Relaxed structures: amorphous Co70B15Fe15

A learned potential made each cell by melting and quenching, and DFT then relaxed it at 0 K.

A cell of the glass, with its volume free (B15Co69Fe15), relaxed in r2SCAN:
99
Lattice="10.0475 0 0 0 10.0475 0 0 0 10.0475" pbc="T T T"
Co 2.713 3.41 0.092
Co 3.462 1.199 0.5
Co 9.306 1.985 0.634
Co 9.295 6.225 0.632
Co 6.048 7.279 0.592
Fe 4.743 9.329 0.582
B 8.466 0.119 0.765
Co 5.008 3.142 0.765
B 8.832 4.003 0.755
Fe 6.923 5.033 0.829
Co 6.409 0.984 1.045
Co 9.938 8.667 1.128
Co 3.682 7.234 1.16
Co 1.132 0.824 1.415
B 0.721 5.195 1.517
Co 2.794 4.981 1.763
Co 1.41 7.158 1.808
Co 7.412 8.842 1.805
Co 7.487 3.001 1.987
Co 0.927 3.3 2.1
Co 2.762 9.214 2.165
Co 5.039 5.492 2.305
Co 2.977 2.295 2.487
Co 8.937 4.875 2.741
Co 7.084 6.653 2.708
Co 5.256 8.362 2.729
Co 4.632 0.666 2.852
Co 5.373 3.014 3.019
B 6.907 4.62 3.046
Fe 9.335 9.889 3.011
Co 9.38 7.298 3.144
Co 9.289 2.118 3.215
Fe 7.038 0.979 3.305
Co 3.275 6.782 3.434
Co 1.17 5.544 3.515
Co 1.478 0.512 3.716
Co 3.043 4.1 3.96
Co 1.432 8.141 3.981
Co 7.553 8.579 4.175
B 3.966 2.294 4.449
Co 3.575 9.143 4.378
Fe 0.561 3.484 4.59
Fe 7.827 3.452 4.621
Fe 5.496 4.767 4.573
B 9.618 5.312 4.629
Fe 5.305 7.156 4.711
Fe 7.822 6.146 4.887
Co 5.754 9.729 4.853
B 0.068 1.318 4.967
B 3.656 5.656 5.074
Co 5.886 2.18 5.184
Co 9.807 9.248 5.207
Co 8.12 0.955 5.444
Co 2.125 1.983 5.388
B 3.003 7.322 5.486
B 8.468 7.904 5.826
Fe 0.287 6.962 5.871
Co 1.886 5.25 5.967
Co 4.055 0.948 6.132
Co 2.008 9.301 6.111
B 9.305 2.488 6.192
Co 4.017 3.701 6.178
Co 9.205 4.479 6.425
Co 6.567 7.84 6.521
Fe 6.678 4.916 6.647
Co 4.38 8.595 6.637
Co 4.4 6.116 6.845
Co 6.32 0.432 6.941
Co 0.262 0.87 6.933
B 5.307 2.333 7.093
B 2.241 1.027 7.232
Co 7.365 2.689 7.194
Fe 1.33 3.275 7.285
Co 8.491 9.237 7.326
Co 8.414 6.731 7.51
Fe 2.205 7.402 7.539
Co 0.469 5.54 8.043
Co 3.49 2.39 8.145
B 1.412 9.554 8.066
Co 2.943 4.843 8.205
Co 9.349 2.518 8.375
Co 5.413 3.946 8.396
Co 3.508 9.9 8.361
Co 6.152 6.347 8.453
Fe 6.003 8.887 8.604
Co 8.302 4.692 8.765
Co 0.202 7.753 8.791
Co 7.727 0.764 8.929
Co 4.045 7.486 8.937
Fe 5.398 1.341 8.966
Co 1.512 1.492 9.146
Co 9.859 10.045 9.272
B 7.744 6.465 9.526
Co 8.081 8.382 9.602
Co 7.157 2.883 9.688
Co 0.519 3.992 9.776
Co 1.9 6.192 9.812
Co 4.436 5.354 9.985
Co 2.091 8.871 9.957

A cell of the glass, with its volume free (B15Co71Fe15), relaxed in r2SCAN:
101
Lattice="10.1309 0 0 0 10.1309 0 0 0 10.1309" pbc="T T T"
Co 5.817 6.42 0.224
B 3.096 9.873 0.235
Co 8.476 2.958 0.331
Co 5.925 8.964 0.436
Co 6.943 1.086 0.454
B 7.852 9.323 0.467
Co 7.738 5.101 0.637
Co 0.028 4.478 0.699
Fe 4.626 0.874 0.844
Co 5.776 3.216 0.841
Fe 9.265 0.831 0.886
Co 9.624 8.417 1
Co 4.008 4.945 1.133
Fe 1.656 6.502 1.061
Co 3.995 7.673 1.114
Co 2.025 1.313 1.18
Co 1.997 3.881 1.641
Co 2.155 8.842 1.74
B 6.084 5.054 1.766
Fe 7.294 7.41 1.991
Co 0.036 2.57 2.09
Co 9.363 6.289 2.068
Co 3.772 2.557 2.17
B 8.951 4.269 2.277
Fe 7.497 2.76 2.448
Co 7.792 9.814 2.416
Co 0.398 10.12 2.637
Co 5.422 8.963 2.677
Co 5.137 6.481 2.818
Co 5.739 1.358 2.874
B 9.107 8.271 3.015
Fe 3.348 0.315 3.113
B 8.965 1.225 3.07
Co 2.81 5.835 3.092
Co 0.872 7.57 3.209
Co 5.116 4.066 3.295
Co 7.436 5.174 3.308
Fe 0.658 4.865 3.45
B 3.04 3.826 3.584
Co 1.7 2.193 3.696
Co 3.524 8.075 3.933
Fe 9.208 3.052 4.15
Co 7.559 1.058 4.509
Co 8.975 6.712 4.529
Co 1.631 9.448 4.454
Co 7.924 8.844 4.602
Fe 4.186 2.057 4.711
B 5.889 5.29 4.676
Co 6.241 7.274 4.69
Co 5.322 9.976 4.694
Co 6.778 3.205 4.784
Fe 9.938 0.748 4.984
Co 3.926 5.971 5.117
Co 1.433 6.593 5.284
B 3.473 9.872 5.302
Co 2.22 4.102 5.373
B 0.694 2.669 5.53
Co 9.934 4.618 5.776
Co 2.247 1.318 5.947
Co 4.905 3.969 5.89
Co 7.534 5.261 5.9
Co 10.069 8.547 5.87
Co 4.611 8.133 6.128
B 6.395 9.491 6.206
Co 6.216 1.485 6.44
Fe 8.756 2.536 6.424
Co 8.268 0.031 6.657
Co 2.169 9.19 6.774
Co 7.08 7.73 6.897
Co 9.182 6.553 6.972
Co 5.348 6.004 7.083
Co 4.429 0.081 7.182
Co 2.898 6.989 7.182
Co 3.838 2.482 7.302
Co 6.723 3.543 7.309
Co 1.052 5.554 7.43
Co 0.372 0.717 7.463
Co 1.282 3.079 7.472
Co 3.275 4.659 7.489
B 8.802 8.464 7.585
Co 0.562 8.168 8.228
Co 9.232 4.182 8.308
Co 7.295 5.632 8.401
Fe 6.6 9.826 8.389
Co 8.067 1.793 8.486
Co 5.12 7.917 8.535
Co 2.607 0.947 8.636
Co 5.454 1.798 8.819
Co 5.161 4.387 8.944
B 1.719 6.705 9.003
Co 8.988 9.829 9.015
Co 2.797 8.45 9.083
B 4.469 9.838 9.231
B 6.982 3.49 9.293
Co 3.667 6.19 9.305
Fe 1.793 4.592 9.418
Fe 7.766 7.66 9.362
Fe 9.768 6.305 9.505
Co 0.549 2.269 9.587
Co 3.382 2.905 9.809
Co 1.022 9.808 9.931

A cell of the glass, with its volume free (B15Co69Fe15), relaxed in r2SCAN:
99
Lattice="10.0633 0 0 0 10.0633 0 0 0 10.0633" pbc="T T T"
B 6.359 2.932 0.013
Co 7.417 0.033 0.149
B 5.301 9.438 0.167
Co 4.195 2.83 0.467
B 1.921 5.667 0.576
Co 4.57 6.117 0.639
Co 6.516 7.906 0.551
B 6.591 5.809 0.724
Co 8.51 6.551 0.678
Co 0.516 7.616 0.703
Co 0.087 0.368 0.869
B 1.541 3.839 0.945
Co 4.094 0.613 1.237
Fe 2.251 9.305 1.3
B 7.683 3.137 1.364
Co 2.061 2.001 1.49
Co 9.791 2.983 1.648
Co 8.523 8.643 1.593
Co 6.225 1.812 1.692
Co 5.736 4.248 1.658
Co 4.383 8.201 1.767
Co 3.15 4.513 1.921
Co 8.149 4.897 2.172
Co 0.658 5.327 2.172
Co 2.376 6.941 2.229
Fe 6.137 9.614 2.226
Co 8.407 0.775 2.384
Co 6.649 6.801 2.619
Co 4.056 2.322 2.984
Fe 0.488 8.885 2.959
Co 9.151 6.955 3.072
Co 4.46 6.185 3.219
Co 2.452 0.614 3.338
B 5.958 2.84 3.376
Co 8.056 2.806 3.425
Co 1.643 3.376 3.45
Co 0.313 1.475 3.484
B 2.421 5.502 3.669
Co 7.741 8.939 3.75
Co 6.366 4.665 3.929
Co 3.059 8.468 3.915
Co 6.542 0.983 4.116
Fe 9.531 4.708 4.072
Fe 5.486 8.158 4.255
Co 3.896 4.202 4.37
Co 1.139 6.899 4.526
Co 4.308 0.428 4.72
Fe 7.619 6.313 4.959
Co 0.961 9.776 5.071
Co 8.686 0.924 5.173
Fe 9.276 8.193 5.195
Co 5.28 2.64 5.334
Co 0.089 2.915 5.433
Co 1.815 4.667 5.428
Co 2.635 2.157 5.495
Fe 7.754 3.527 5.634
Co 3.518 6.474 5.572
B 2.209 8.171 5.739
Co 6.853 9.438 5.978
B 6.878 1.543 6.116
Co 5.578 4.96 6.08
Fe 9.758 5.502 6.38
Co 4.336 8.789 6.376
Co 5.94 7.151 6.471
Fe 2.48 0.034 6.768
Co 3.742 3.879 6.94
Co 0.574 7.709 7.007
Fe 4.955 1.01 7.08
Co 8.066 7.651 7.127
Co 9.418 9.659 7.096
Fe 0.619 1.495 7.17
B 2.509 5.556 7.166
Co 7.478 5.181 7.336
Co 1.3 3.8 7.526
Co 2.73 7.818 7.669
Co 7.613 0.721 7.836
Co 6.583 2.875 7.774
Fe 9.051 3.352 7.836
Co 4.306 6.255 8.026
Co 6.055 8.971 8.248
Co 2.848 1.896 8.256
B 4.607 2.811 8.49
Co 9.162 6.275 8.582
Co 1.368 6.154 8.667
Co 6.557 6.66 8.799
B 9.491 0.652 8.932
Co 1.198 9.585 8.894
Co 3.696 9.633 8.979
Co 5.464 4.532 9.078
Fe 2.933 4.371 9.248
Co 8.911 8.602 9.2
Co 5.576 1.189 9.357
Co 0.785 2.254 9.507
B 4.732 7.857 9.492
Fe 7.745 4.481 9.704
Co 8.34 2.104 9.823
Co 0.072 4.581 9.881
Co 2.782 7.486 9.928
B 2.402 0.84 9.955

A cell of the glass, with its volume free (B15Co71Fe15), relaxed in r2SCAN:
101
Lattice="10.1228 0 0 0 10.1228 0 0 0 10.1228" pbc="T T T"
Co 2.573 7.931 0.018
Fe 7.314 7.579 0.084
Co 4.829 7.383 0.213
Co 8.174 1.108 0.26
B 3.132 3.498 0.295
B 1.251 6.417 0.501
Fe 4.044 9.972 0.49
Co 2.958 5.512 0.596
Fe 0.265 0.28 0.794
Co 6.711 3.271 0.755
Co 9.929 2.587 1.034
Co 8.61 4.526 1.226
Co 0.479 8.125 1.158
Co 6.543 5.782 1.453
Co 3.511 1.792 1.632
Co 4.527 4.045 1.61
B 1.513 1.522 1.828
B 3.721 8.242 1.784
Co 8.263 9.361 1.758
Fe 8.674 6.992 1.935
Co 6.301 0.648 1.954
Co 1.966 3.524 1.986
Co 0.505 5.405 2.064
Co 5.914 8.366 2.159
Co 2.175 9.672 2.253
B 5.381 2.377 2.414
Co 4.494 6.321 2.383
Co 2.139 7.054 2.506
Fe 7.897 2.31 2.577
B 3.096 5.001 2.811
Co 9.943 1.078 2.998
Co 4.265 0.37 3.225
Co 9.938 3.52 3.327
Fe 6.163 4.22 3.256
Co 10.112 8.746 3.353
Co 8.253 5.196 3.515
Co 3.923 3.123 3.789
Co 7.665 7.847 3.754
Co 3.95 8.075 3.797
Fe 2.02 1.688 3.908
Co 8.015 0.151 3.953
Co 1.727 4.521 4.235
Fe 10.087 6.53 4.217
Co 6.076 1.681 4.311
Co 5.944 6.464 4.33
Co 5.785 9.302 4.49
Co 3.89 5.499 4.792
Fe 2.39 9.511 4.839
Co 8.004 3.128 4.852
Co 2.141 7.058 4.987
Co 0.097 0.182 5.119
Co 0.339 2.421 5.401
B 0.708 8.388 5.429
Co 3.964 1.198 5.452
Co 5.563 3.895 5.452
Co 9.85 4.594 5.628
Co 8.816 8.382 5.593
Co 7.942 5.925 5.741
B 7.309 9.741 5.746
Fe 2.826 3.139 6.058
Co 4.326 7.924 6.121
Co 6.654 7.869 6.175
B 6.422 2.232 6.272
Co 8.25 1.281 6.386
Co 1.979 5.3 6.549
Co 0.208 6.858 6.677
B 3.387 9.832 6.737
Fe 5.606 0.233 6.812
Co 1.577 0.889 6.752
B 4.045 4.763 6.79
B 9.299 2.977 7.039
Co 5.841 5.703 6.995
Co 7.468 3.782 7.116
Co 2.124 8.223 7.171
Co 10.046 9.321 7.323
Co 5.039 3.1 7.556
Co 1.036 3.146 7.736
Co 8.35 7.18 7.829
Co 9.56 5.018 7.893
Fe 7.704 9.519 7.893
Co 3.437 1.35 8.01
Fe 3.755 6.501 8.201
Co 5.944 7.659 8.304
Co 4.105 9.043 8.448
Co 9.768 1.248 8.529
Fe 6.882 1.643 8.468
Co 3.047 4.044 8.531
Co 1.506 6.163 8.658
B 0.506 7.857 8.676
B 5.104 0.664 8.847
B 6.474 3.591 8.886
Co 1.616 9.779 9.058
Fe 8.719 3.303 9.215
Co 7.372 5.404 9.166
Co 5.087 4.96 9.527
Co 9.164 8.909 9.587
Co 1.853 1.999 9.821
Co 4.78 2.377 9.858
Co 0.92 4.287 9.943
Co 9.496 6.324 9.896
Co 6.337 9.677 9.955
